Relaxed point defects in Hf2SnO5 (Pca21)

Each is one defect in a periodic cell, named by the atoms that it adds and removes. Nearby atoms may have rearranged, and its site needn't be the most stable one. Unless it was free, the lattice is the bulk crystal's, which may come from another functional.

Sc in place of one Hf atom (Hf31O80ScSn16, charge +1), loosely relaxed in r2SCAN+rVV10:
128
Lattice="0 0 -10.5814 10.3646 0 -5.2907 0 -15.0367 0" pbc="T T T"
Sc 10.346 -11.057 -15.417
Hf 7.971 -13.9 -14.496
O 9.476 -2.852 -14.52
O 8.993 -10.12 -14.114
O 9.038 -5.248 -14.028
O 6.466 -14.767 -13.206
O 9.058 -0.248 -13.202
O 8.718 -12.808 -12.849
Hf 7.578 -11.116 -12.785
Sn 7.626 -6.196 -12.758
Hf 4.989 -3.895 -12.794
Hf 10.167 -3.901 -12.788
O 6.068 -2.167 -12.787
Sn 10.253 -8.89 -12.746
Sn 5.067 -8.796 -12.693
Hf 5.011 -13.907 -11.862
Hf 10.17 -13.886 -11.86
O 3.467 -2.868 -11.885
O 8.656 -2.849 -11.881
Hf 7.576 -1.127 -11.855
O 6.114 -12.195 -11.837
O 9.087 -10.231 -11.486
O 6.469 -4.808 -11.498
O 3.909 -10.225 -11.437
O 6.527 -9.779 -11.358
O 3.916 -5.266 -11.382
O 9.098 -5.26 -11.387
O 1.287 -14.864 -10.564
O 6.505 -14.777 -10.56
O 3.898 -0.287 -10.571
O 9.093 -0.257 -10.558
O 9.44 -12.834 -10.2
O 4.337 -12.897 -10.146
O 1.711 -12.29 -10.12
Hf 5.408 -11.161 -10.118
Sn 2.683 -8.944 -10.053
Sn 7.947 -8.826 -10.087
Sn 0.138 -6.202 -10.107
Sn 5.333 -6.198 -10.102
Hf 2.789 -3.913 -10.142
Hf 7.973 -3.9 -10.149
O 1.698 -2.211 -10.139
O 6.889 -2.181 -10.146
Hf 2.826 -14.007 -9.303
Hf 7.998 -13.914 -9.208
O 6.905 -12.201 -9.191
O 4.302 -2.849 -9.24
O 9.481 -2.848 -9.237
Hf 0.204 -1.15 -9.193
Hf 5.407 -1.137 -9.212
O 6.483 -4.796 -8.852
O 3.921 -10.283 -8.778
O 9.095 -10.23 -8.84
O 1.303 -4.814 -8.843
O 6.479 -9.786 -8.721
O 3.856 -5.257 -8.733
O 9.038 -5.253 -8.741
O 1.294 -10.05 -8.647
O 1.292 -14.731 -7.954
O 6.461 -14.755 -7.917
O 3.875 -0.257 -7.928
O 9.035 -0.273 -7.899
O 3.392 -12.828 -7.663
O 8.797 -12.811 -7.539
Hf 7.588 -11.138 -7.485
Sn 5.091 -8.779 -7.465
Sn 2.437 -6.2 -7.453
Sn 7.616 -6.191 -7.464
Hf 4.971 -3.897 -7.503
Hf 10.152 -3.9 -7.5
O 0.886 -2.161 -7.489
O 6.064 -2.178 -7.507
Sn 10.234 -8.816 -7.425
Hf 2.516 -11.055 -7.308
Hf 4.935 -13.888 -6.588
O 0.956 -12.18 -6.56
O 6.054 -12.185 -6.577
O 3.471 -2.826 -6.586
O 8.639 -2.843 -6.59
Hf 2.382 -1.111 -6.558
Hf 7.528 -1.132 -6.562
Hf 10.106 -14.012 -6.512
O 9.009 -10.178 -6.213
O 1.282 -4.788 -6.2
O 6.456 -4.796 -6.206
O 3.897 -10.123 -6.13
O 6.482 -9.779 -6.073
O 9.083 -5.252 -6.092
O 3.905 -5.239 -6.09
O 1.35 -9.759 -5.99
O 1.304 -14.751 -5.273
O 6.453 -14.743 -5.285
O 9.061 -0.292 -5.264
O 3.892 -0.226 -5.271
O 4.125 -12.759 -4.983
O 9.404 -12.869 -4.922
Hf 2.786 -3.884 -4.854
Hf 7.964 -3.892 -4.859
O 1.702 -2.158 -4.851
O 6.87 -2.167 -4.852
Hf 0.191 -11.134 -4.816
Hf 5.372 -11.123 -4.834
Sn 7.86 -8.765 -4.802
Sn 0.154 -6.19 -4.81
Sn 5.322 -6.185 -4.815
Sn 2.713 -8.741 -4.714
Hf 2.778 -13.903 -3.887
O 6.835 -12.196 -3.911
O 4.297 -2.835 -3.942
Hf 0.2 -1.128 -3.926
Hf 5.377 -1.117 -3.918
O 1.563 -12.23 -3.72
O 1.302 -4.791 -3.556
O 6.485 -4.797 -3.561
O 3.877 -10.218 -3.513
O 1.291 -9.771 -3.407
O 6.411 -9.771 -3.428
O 3.855 -5.239 -3.446
O 1.266 -14.782 -2.614
O 3.855 -0.253 -2.627
O 3.594 -12.807 -2.277
Hf 2.477 -11.082 -2.192
Sn 2.437 -6.19 -2.17
O 0.877 -2.187 -2.212
Hf 2.374 -1.17 -1.289
O 1.227 -12.43 -0.957
O 1.276 -4.809 -0.911
O 1.293 -9.846 -0.821

Sc in place of one Hf atom (Hf31O80ScSn16, atomic moments summing to 0.8 μB), loosely relaxed in r2SCAN+rVV10:
128
Lattice="0 0 -10.5814 10.3646 0 -5.2907 0 -15.0367 0" pbc="T T T"
Hf 7.99 -13.906 -14.5
O 9.483 -2.853 -14.525
O 9.039 -10.167 -14.112
O 9.041 -5.257 -14.036
O 6.463 -14.776 -13.194
O 9.059 -0.271 -13.198
O 8.662 -12.857 -12.783
Hf 7.582 -11.132 -12.797
Sn 5.024 -8.844 -12.76
Sn 10.212 -8.845 -12.772
Sn 7.627 -6.206 -12.762
Hf 4.985 -3.893 -12.794
Hf 10.165 -3.894 -12.792
O 6.08 -2.185 -12.79
Hf 10.156 -13.913 -11.852
O 6.058 -12.183 -11.881
O 3.467 -2.855 -11.878
O 8.653 -2.852 -11.88
Hf 4.98 -13.91 -11.848
Hf 7.568 -1.12 -11.848
O 3.875 -10.22 -11.488
O 9.06 -10.241 -11.482
O 6.466 -4.818 -11.497
O 6.503 -9.772 -11.389
O 3.911 -5.26 -11.389
O 9.092 -5.261 -11.389
O 1.31 -14.78 -10.553
O 6.495 -14.772 -10.551
O 3.902 -0.272 -10.559
O 9.083 -0.274 -10.555
Sc 0.192 -11.163 -10.151
Hf 2.792 -3.895 -10.15
Hf 7.971 -3.894 -10.151
O 1.688 -2.195 -10.151
O 4.308 -12.862 -10.137
O 9.479 -12.867 -10.138
Hf 5.389 -11.141 -10.15
Sn 2.692 -8.869 -10.101
Sn 7.934 -8.845 -10.106
Sn 0.125 -6.197 -10.107
Sn 5.32 -6.204 -10.106
O 6.876 -2.185 -10.146
Hf 2.791 -13.892 -9.201
Hf 7.983 -13.91 -9.201
O 1.741 -12.188 -9.222
O 6.903 -12.183 -9.237
O 4.302 -2.85 -9.236
O 9.489 -2.852 -9.237
Hf 0.205 -1.12 -9.207
Hf 5.386 -1.119 -9.203
O 3.902 -10.217 -8.862
O 1.288 -4.831 -8.869
O 6.488 -4.82 -8.853
O 9.093 -10.228 -8.842
O 6.455 -9.785 -8.735
O 1.297 -9.748 -8.716
O 3.854 -5.247 -8.738
O 9.038 -5.249 -8.74
O 1.284 -14.777 -7.907
O 6.467 -14.772 -7.908
O 3.878 -0.272 -7.907
O 9.057 -0.268 -7.911
O 3.492 -12.861 -7.487
O 8.661 -12.852 -7.5
Hf 2.375 -11.149 -7.517
Hf 7.576 -11.135 -7.494
Sn 5.026 -8.847 -7.464
Sn 2.444 -6.206 -7.459
Sn 7.64 -6.2 -7.466
Hf 4.984 -3.895 -7.503
Hf 10.168 -3.892 -7.508
O 0.899 -2.189 -7.504
O 6.078 -2.185 -7.502
Sn 10.245 -8.858 -7.439
Hf 4.978 -13.914 -6.558
O 0.876 -12.194 -6.586
O 6.063 -12.189 -6.588
O 8.649 -2.857 -6.594
O 3.473 -2.849 -6.591
Hf 2.386 -1.121 -6.561
Hf 7.571 -1.12 -6.561
Hf 10.157 -13.889 -6.543
O 3.871 -10.233 -6.21
O 9.026 -10.151 -6.225
O 1.286 -4.798 -6.21
O 6.476 -4.829 -6.217
O 1.314 -9.786 -6.087
O 6.488 -9.78 -6.082
O 3.92 -5.255 -6.09
O 9.1 -5.255 -6.093
O 1.309 -14.771 -5.266
O 6.494 -14.774 -5.262
O 3.9 -0.274 -5.264
O 9.08 -0.298 -5.262
O 9.454 -12.885 -4.863
Hf 0.201 -11.146 -4.856
Hf 5.375 -11.146 -4.853
Hf 2.791 -3.891 -4.859
Hf 7.969 -3.889 -4.859
O 1.699 -2.18 -4.854
O 6.872 -2.187 -4.86
O 4.297 -12.87 -4.847
Sn 2.738 -8.851 -4.82
Sn 7.921 -8.85 -4.812
Sn 0.15 -6.203 -4.823
Sn 5.328 -6.208 -4.813
O 1.724 -12.189 -3.952
Hf 2.798 -13.916 -3.911
O 6.892 -12.184 -3.942
O 4.305 -2.851 -3.943
Hf 0.209 -1.118 -3.912
Hf 5.39 -1.12 -3.912
O 3.891 -10.239 -3.559
O 1.312 -4.808 -3.558
O 6.486 -4.803 -3.565
O 1.263 -9.792 -3.454
O 6.431 -9.783 -3.453
O 3.858 -5.253 -3.448
O 1.291 -14.782 -2.621
O 3.878 -0.275 -2.618
O 3.49 -12.865 -2.204
Hf 2.379 -11.155 -2.2
Sn 2.454 -6.206 -2.181
O 0.897 -2.188 -2.208
O 0.891 -12.206 -1.326
Hf 2.385 -1.118 -1.266
O 1.281 -4.847 -0.915
O 1.337 -9.763 -0.841

Sc in place of one Hf atom (Hf63O160ScSn32, charge -1), relaxed in r2SCAN+rVV10:
256
Lattice="-10.3646 0 10.5814 10.3646 0 10.5814 0 15.0367 0" pbc="T T T"
Hf 0.2 3.888 0.439
Sn 0.153 8.846 0.477
O -0.877 12.196 1.347
Hf 0.212 13.92 1.382
O -1.285 4.792 1.737
O 1.308 10.246 1.734
O 1.267 5.253 1.841
O -1.321 9.79 1.844
O 1.267 0.277 2.674
O -1.314 14.766 2.671
O -1.706 2.172 3.087
Hf -2.788 3.888 3.082
Hf 2.403 3.869 3.079
Sn -0.144 6.19 3.127
Sn -2.737 8.847 3.122
Sn 2.439 8.837 3.122
Hf -0.191 11.158 3.08
O 0.896 12.868 3.086
Hf -0.206 1.12 4.024
O 0.863 2.851 3.993
O -1.714 12.194 3.993
O 3.466 12.181 3.991
Hf -2.797 13.918 4.023
Hf 2.411 13.934 4.025
O -1.312 4.794 4.38
O 3.874 4.81 4.376
O -3.899 10.246 4.378
O 1.282 10.242 4.377
O 1.319 5.25 4.497
O -3.862 5.251 4.492
O -1.268 9.79 4.49
O 3.911 9.778 4.49
O -3.875 0.269 5.317
O 1.301 0.272 5.318
O -1.286 14.766 5.318
O 3.879 14.741 5.352
O -0.896 2.174 5.734
Hf -4.984 3.888 5.729
Hf 0.198 3.887 5.73
Hf 5.384 3.868 5.713
Hf -2.391 11.15 5.727
Hf 2.789 11.153 5.725
O -3.483 12.863 5.731
O 1.695 12.857 5.734
O 4.28 2.194 5.77
Sn -2.437 6.191 5.767
Sn 2.748 6.195 5.761
Sn -5.03 8.846 5.765
Sn 0.156 8.844 5.763
Sn 5.331 8.835 5.766
O -3.47 2.844 6.638
O 1.703 2.844 6.643
O -6.061 12.192 6.635
O -0.88 12.193 6.638
O 4.304 12.188 6.637
Hf -2.383 1.119 6.669
Hf 2.815 1.121 6.658
Hf -4.976 13.916 6.667
Hf 0.213 13.918 6.668
Hf 5.383 13.931 6.653
O -6.467 4.791 7.024
O -1.288 4.794 7.027
O 3.89 4.804 7.029
O -3.876 10.245 7.022
O 1.304 10.242 7.025
O 6.488 10.239 7.023
O -3.916 5.251 7.136
O 1.266 5.254 7.136
O 6.455 5.252 7.138
O -6.506 9.786 7.132
O -1.324 9.788 7.133
O 3.859 9.784 7.135
O -3.899 0.267 7.958
O 1.283 0.265 7.967
O 6.464 0.274 7.972
O -6.491 14.767 7.957
O -1.308 14.769 7.963
O 3.879 14.769 7.978
O -6.884 2.174 8.374
O -1.703 2.173 8.378
O 3.472 2.17 8.397
Hf -7.972 3.888 8.373
Hf -2.79 3.888 8.373
Hf 2.392 3.886 8.369
Hf 7.576 3.884 8.371
Sn -5.336 6.189 8.419
Sn -0.15 6.192 8.415
Sn 5.027 6.19 8.404
Sn -7.926 8.844 8.414
Sn -2.744 8.845 8.412
Sn 2.441 8.843 8.411
Sn 7.62 8.845 8.408
Hf -5.382 11.149 8.371
Hf -0.198 11.15 8.371
Hf 4.986 11.155 8.366
O -4.293 12.862 8.373
O 0.892 12.863 8.38
O 6.074 12.865 8.378
Hf -5.389 1.121 9.312
Hf -0.206 1.121 9.315
Hf 4.973 1.122 9.317
O -4.304 2.846 9.281
O 0.873 2.846 9.284
O 6.058 2.846 9.287
O -6.897 12.191 9.28
O -1.714 12.191 9.281
O 3.468 12.194 9.283
O 8.652 12.193 9.283
Hf -7.98 13.919 9.317
Hf -2.8 13.915 9.316
Hf 2.385 13.92 9.314
Hf 7.563 13.917 9.313
O -6.491 4.791 9.669
O -1.309 4.791 9.67
O 3.875 4.791 9.673
O 9.058 4.795 9.671
O -9.081 10.243 9.668
O -3.9 10.245 9.666
O 1.283 10.246 9.67
O 6.468 10.248 9.669
O -9.041 5.251 9.78
O -3.86 5.251 9.781
O 1.321 5.251 9.782
O 6.503 5.251 9.782
O -6.45 9.785 9.777
O -1.27 9.786 9.778
O 3.914 9.789 9.779
O 9.096 9.788 9.78
O -9.06 0.264 10.608
O -3.874 0.271 10.596
O 1.309 0.271 10.611
O 6.489 0.268 10.612
O -6.461 14.77 10.595
O -1.282 14.763 10.609
O 3.898 14.767 10.615
O 9.079 14.769 10.609
O -6.071 2.174 11.013
O -0.884 2.171 11.023
O 4.296 2.173 11.031
O 9.472 2.174 11.025
Hf -4.982 3.884 11.022
Hf 0.196 3.885 11.019
Hf 5.381 3.889 11.018
Hf -7.571 11.149 11.019
Hf -2.397 11.151 11.016
Hf 2.789 11.151 11.015
Hf 7.975 11.152 11.017
O -8.664 12.86 11.02
O -3.483 12.861 11.017
O 1.703 12.865 11.024
O 6.883 12.864 11.024
Sn -7.62 6.193 11.064
Sn -2.44 6.193 11.062
Sn 2.743 6.19 11.056
Sn 7.928 6.19 11.055
Sn -5.03 8.837 11.054
Sn 0.149 8.845 11.057
Sn 5.338 8.847 11.05
O -8.658 2.846 11.919
O -3.466 2.844 11.927
O 1.717 2.845 11.929
O 6.896 2.845 11.93
O -6.053 12.176 11.923
O -0.876 12.192 11.926
O 4.306 12.193 11.928
Hf -7.553 1.122 11.98
Hf -2.391 1.112 11.968
Hf 2.799 1.121 11.962
Hf 7.98 1.121 11.96
Hf -4.98 13.925 11.975
Hf 0.208 13.918 11.961
Hf 5.39 13.917 11.96
O -6.463 4.797 12.312
O -1.278 4.8 12.311
O 3.899 4.793 12.318
O -3.874 10.233 12.311
O 1.307 10.245 12.314
O 6.491 10.246 12.315
O -3.914 5.253 12.426
O 1.271 5.25 12.429
O 6.452 5.251 12.427
O -6.507 9.774 12.421
O -1.323 9.788 12.425
O 3.861 9.788 12.423
O -3.861 0.224 13.228
O -6.522 14.726 13.224
O 1.292 0.269 13.255
O 6.464 0.27 13.255
O -1.286 14.769 13.258
O 3.877 14.768 13.256
O -6.906 2.171 13.657
O -1.693 2.174 13.668
O 3.482 2.174 13.671
Hf -2.8 3.885 13.673
Hf 2.393 3.889 13.664
Sn -5.334 6.203 13.707
Sn -0.159 6.19 13.704
Sn 5.031 6.192 13.704
Sn -2.742 8.835 13.702
Sn 2.436 8.847 13.698
Hf -5.383 11.142 13.66
Hf 4.985 11.148 13.66
Hf -0.203 11.152 13.664
O -4.291 12.842 13.669
O 0.895 12.862 13.667
O 6.073 12.864 13.669
Sc -5.379 1.14 14.62
Hf -0.206 1.12 14.604
Hf 4.976 1.122 14.605
O 0.882 2.845 14.576
O 6.059 2.846 14.575
O -4.29 2.882 14.584
O -1.711 12.192 14.573
O 3.471 12.192 14.573
Hf -2.814 13.928 14.604
Hf 2.386 13.916 14.604
O -1.306 4.795 14.968
O 3.875 4.792 14.962
O -3.898 10.23 14.959
O 1.284 10.247 14.96
O -3.856 5.29 15.07
O 1.322 5.251 15.071
O -1.267 9.783 15.067
O 3.913 9.787 15.068
O -3.846 0.25 15.92
O 1.314 0.269 15.899
O -1.269 14.763 15.896
O 3.901 14.768 15.897
O -0.887 2.17 16.314
O 4.293 2.173 16.314
Hf 0.196 3.887 16.309
Sn 2.742 6.19 16.348
Sn 0.151 8.844 16.346
Hf 2.789 11.148 16.306
Hf -2.396 11.151 16.301
O -3.497 12.845 16.307
O 1.702 12.863 16.312
Sn -2.442 6.202 16.353
Hf -2.391 1.114 17.244
Hf 2.797 1.121 17.249
O -3.458 2.846 17.226
O 1.714 2.845 17.219
O -0.877 12.192 17.218
Hf 0.206 13.917 17.25
O -1.281 4.792 17.609
O 1.308 10.245 17.605
O 1.27 5.251 17.717
O -1.321 9.786 17.716
O 1.284 0.271 18.544
O -1.309 14.762 18.544
O -1.702 2.17 18.967
Sn -0.152 6.191 18.995
Hf -0.198 11.15 18.952
O 0.89 12.863 18.958
Hf -0.209 1.119 19.897
O 0.875 2.846 19.862
